Relaxed structures from a DFT study of these cases:
- the step along [001] on the (110) surface of WSi2; C11b structure, unreconstructed, one layer high, from the vicinal (210) surface with terraces 6.8 Å wide
- the (210) surface of WSi2; C11b structure, unreconstructed, vicinal to (110)

They can include metastable forms, forms that only their symmetry keeps from distorting, and reference structures, such as a clean host or a free molecule. Many lattices were held, and may come from another functional.

A slab (48 Si and 24 W atoms), relaxed in PBEsol:
72
Lattice="7.8189 0 0 0 7.1655 0 0 0 28.5" pbc="T T F"
Si 0.595 4.06 6.013
Si 3.314 4.06 6.013
W 5.864 3.984 6.178
Si 4.587 6.109 6.768
Si 7.141 6.109 6.768
W 1.955 6.059 6.874
Si 0.684 1.069 7.377
Si 3.225 1.069 7.377
W 5.864 1.077 7.51
Si 4.543 3.215 8.114
Si 7.185 3.215 8.114
W 1.955 3.222 8.171
Si 0.645 5.373 8.874
Si 3.265 5.373 8.874
W 5.864 5.358 8.945
W 1.955 0.356 9.625
Si 4.57 0.358 9.557
Si 7.159 0.358 9.557
Si 0.655 2.497 10.289
Si 3.255 2.497 10.289
W 5.864 2.51 10.314
W 1.955 4.647 11.033
Si 4.563 4.649 11.03
Si 7.165 4.649 11.03
Si 0.654 6.806 11.735
Si 3.255 6.806 11.735
W 5.864 6.807 11.759
W 1.955 1.793 12.467
Si 4.567 1.788 12.451
Si 7.161 1.788 12.451
Si 0.657 3.939 13.172
Si 3.252 3.939 13.172
W 5.864 3.936 13.177
W 1.955 6.088 13.889
Si 4.567 6.091 13.893
Si 7.161 6.091 13.893
Si 0.658 1.074 14.607
Si 3.252 1.074 14.607
W 5.864 1.078 14.611
W 1.955 3.229 15.323
Si 4.567 3.226 15.328
Si 7.161 3.226 15.328
Si 0.658 5.377 16.049
Si 3.252 5.377 16.049
W 5.864 5.373 16.033
W 1.955 0.359 16.741
Si 4.564 0.359 16.765
Si 7.165 0.359 16.765
Si 0.654 2.516 17.47
Si 3.256 2.516 17.47
W 5.864 2.519 17.467
W 1.955 4.656 18.186
Si 4.564 4.669 18.211
Si 7.164 4.669 18.211
Si 0.66 6.807 18.943
Si 3.249 6.807 18.943
W 5.864 6.809 18.875
W 1.955 1.807 19.555
Si 4.554 1.793 19.626
Si 7.174 1.793 19.626
W 5.864 3.943 20.329
Si 0.634 3.951 20.386
Si 3.275 3.951 20.386
W 1.955 6.088 20.99
Si 4.594 6.097 21.123
Si 7.135 6.097 21.123
W 5.864 1.107 21.626
Si 0.678 1.056 21.732
Si 3.232 1.056 21.732
W 1.955 3.181 22.322
Si 4.504 3.105 22.487
Si 7.224 3.105 22.487

A slab (34 Si and 17 W atoms), relaxed in PBEsol:
51
Lattice="7.8189 0 0 0 7.1655 0 0 0 23.5" pbc="T T F"
Si 2.548 4.42 6.022
Si 5.271 4.42 6.022
W 0 4.344 6.187
Si 1.277 6.471 6.779
Si 6.542 6.471 6.779
W 3.909 6.422 6.878
Si 2.639 1.433 7.384
Si 5.18 1.433 7.384
W 0 1.442 7.515
Si 1.323 3.578 8.124
Si 6.496 3.578 8.124
W 3.909 3.585 8.176
W 0 5.72 8.95
Si 2.601 5.734 8.886
Si 5.218 5.734 8.886
Si 1.297 0.72 9.567
W 3.909 0.718 9.63
Si 6.522 0.72 9.567
W 0 2.875 10.316
Si 2.609 2.86 10.301
Si 5.209 2.86 10.301
Si 1.303 5.012 11.048
W 3.909 5.006 11.036
Si 6.516 5.012 11.048
W 0 0 11.75
Si 2.603 0 11.75
Si 5.215 0 11.75
Si 1.303 2.153 12.452
W 3.909 2.159 12.464
Si 6.516 2.153 12.452
W 0 4.29 13.184
Si 2.609 4.306 13.199
Si 5.209 4.306 13.199
Si 1.297 6.446 13.933
W 3.909 6.448 13.87
Si 6.522 6.446 13.933
W 0 1.445 14.55
Si 2.601 1.432 14.614
Si 5.218 1.432 14.614
W 3.909 3.581 15.324
Si 1.323 3.587 15.376
Si 6.496 3.587 15.376
W 0 5.724 15.985
Si 2.639 5.733 16.116
Si 5.18 5.733 16.116
W 3.909 0.744 16.622
Si 1.277 0.694 16.721
Si 6.542 0.694 16.721
W 0 2.821 17.313
Si 2.548 2.745 17.478
Si 5.271 2.745 17.478
